Relaxed surfaces of Nb4N5 (I-4m2)

Miller indices refer to the conventional cell with roughly a = 2.9 Å, c = 21.9 Å. A slab's termination, or an adsorbate's site, needn't be the most stable one. Unless it was free, the lattice is the bulk crystal's, which may come from another functional.

A (001) slab (5 N and 4 Nb atoms), relaxed in RPBE:
9
Lattice="2.9693 0 0 0 2.9693 0 0 0 24.0875" pbc="T T F"
N 0 0 7.386
Nb 1.485 1.485 7.959
N 1.485 0 9.725
Nb 0 1.485 10.624
N 1.485 1.485 12.044
Nb 1.485 0 13.464
N 0 1.485 14.363
Nb 1.485 1.485 16.129
N 0 0 16.701

A (001) slab with CO added as an adsorbate (1 C, 25 N, 20 Nb and 1 O atoms), relaxed in RPBE with the first 25 atoms held:
47
Lattice="2.9693 5.9386 0 -5.9386 2.9693 0 0 0 24.0875" pbc="T T F"
N 0 0 6.136
N -2.969 2.969 6.136
N 0 2.969 6.136
N -2.969 5.939 6.136
N 0 5.939 6.136
Nb -1.485 1.485 6.709
Nb -4.454 4.454 6.709
Nb -1.485 4.454 6.709
Nb 1.485 4.454 6.709
Nb -1.485 7.423 6.709
N -4.454 2.969 8.475
N -1.485 2.969 8.475
N 1.485 2.969 8.475
N -1.485 5.939 8.475
N 1.485 5.939 8.475
Nb -2.969 1.485 9.374
Nb 0 1.485 9.374
Nb -2.969 4.454 9.374
Nb 0 4.454 9.374
Nb -2.969 7.423 9.374
N -1.485 1.485 10.794
N -4.454 4.454 10.794
N -1.485 4.454 10.794
N 1.485 4.454 10.794
N -1.485 7.423 10.794
Nb -4.454 2.972 12.218
Nb -1.485 2.969 12.212
Nb -4.454 5.936 12.218
Nb -1.488 5.937 12.209
Nb 1.488 5.94 12.209
N -0.003 1.484 13.118
N -2.968 4.455 13.118
N 0.003 4.453 13.108
N -2.97 7.423 13.108
N -0.004 7.425 13.108
Nb -1.494 1.48 14.869
Nb -1.481 4.458 14.869
Nb 1.48 4.452 14.867
Nb -1.485 7.424 14.866
Nb -4.457 4.454 14.972
N -0.003 5.939 15.445
N -2.951 2.946 15.454
N -0.025 2.993 15.454
N 2.937 5.92 15.456
N -2.943 5.957 15.456
C -4.456 4.456 17.302
O -4.456 4.459 18.444

A (001) slab with CO added as an adsorbate (1 C, 25 N, 20 Nb and 1 O atoms), relaxed in RPBE with the first 25 atoms held:
47
Lattice="2.9693 5.9386 0 -5.9386 2.9693 0 0 0 24.0875" pbc="T T F"
N 0 0 6.136
N -2.969 2.969 6.136
N 0 2.969 6.136
N -2.969 5.939 6.136
N 0 5.939 6.136
Nb -1.485 1.485 6.709
Nb -4.454 4.454 6.709
Nb -1.485 4.454 6.709
Nb 1.485 4.454 6.709
Nb -1.485 7.423 6.709
N -4.454 2.969 8.475
N -1.485 2.969 8.475
N 1.485 2.969 8.475
N -1.485 5.939 8.475
N 1.485 5.939 8.475
Nb -2.969 1.485 9.374
Nb 0 1.485 9.374
Nb -2.969 4.454 9.374
Nb 0 4.454 9.374
Nb -2.969 7.423 9.374
N -1.485 1.485 10.794
N -4.454 4.454 10.794
N -1.485 4.454 10.794
N 1.485 4.454 10.794
N -1.485 7.423 10.794
Nb -4.454 2.969 12.213
Nb -1.485 2.969 12.213
Nb 1.485 2.969 12.213
Nb -1.485 5.939 12.213
Nb 1.485 5.939 12.213
N -2.969 1.485 13.112
N 0 1.485 13.113
N -2.969 4.454 13.112
N 0 4.454 13.112
N -2.969 7.423 13.113
Nb -1.485 1.485 14.878
Nb -4.454 4.454 14.878
Nb -1.485 4.454 14.878
Nb 1.484 4.454 14.878
Nb -1.485 7.423 14.878
N 0 0 15.452
N -2.969 2.969 15.45
N 0 2.97 15.452
N -2.97 5.939 15.452
N 0 5.939 15.452
O -4.206 2.295 19.553
C -1.88 7.902 20.433

A (001) slab with CO added as an adsorbate (1 C, 25 N, 20 Nb and 1 O atoms), relaxed in RPBE with the first 25 atoms held:
47
Lattice="2.9693 5.9386 0 -5.9386 2.9693 0 0 0 24.0875" pbc="T T F"
N 0 0 6.136
N -2.969 2.969 6.136
N 0 2.969 6.136
N -2.969 5.939 6.136
N 0 5.939 6.136
Nb -1.485 1.485 6.709
Nb -4.454 4.454 6.709
Nb -1.485 4.454 6.709
Nb 1.485 4.454 6.709
Nb -1.485 7.423 6.709
N -4.454 2.969 8.475
N -1.485 2.969 8.475
N 1.485 2.969 8.475
N -1.485 5.939 8.475
N 1.485 5.939 8.475
Nb -2.969 1.485 9.374
Nb 0 1.485 9.374
Nb -2.969 4.454 9.374
Nb 0 4.454 9.374
Nb -2.969 7.423 9.374
N -1.485 1.485 10.794
N -4.454 4.454 10.794
N -1.485 4.454 10.794
N 1.485 4.454 10.794
N -1.485 7.423 10.794
Nb -4.458 2.968 12.202
Nb -1.477 2.967 12.191
Nb 1.484 2.969 12.192
Nb -1.493 5.941 12.191
Nb 1.488 5.94 12.202
N -2.969 1.485 13.087
N -0.005 1.465 13.145
N -2.97 4.455 13.089
N 0.001 4.453 13.089
N -2.964 7.443 13.145
Nb -1.543 1.559 14.814
Nb 1.407 4.4 14.813
Nb -4.374 4.508 14.813
Nb -1.484 4.454 14.832
Nb -1.424 7.349 14.813
N -2.966 2.965 15.422
N 0.006 2.973 15.434
N -2.973 5.935 15.434
N -0.001 5.943 15.422
N -5.938 2.969 15.84
C -5.936 2.97 17.091
O -5.936 2.97 18.263
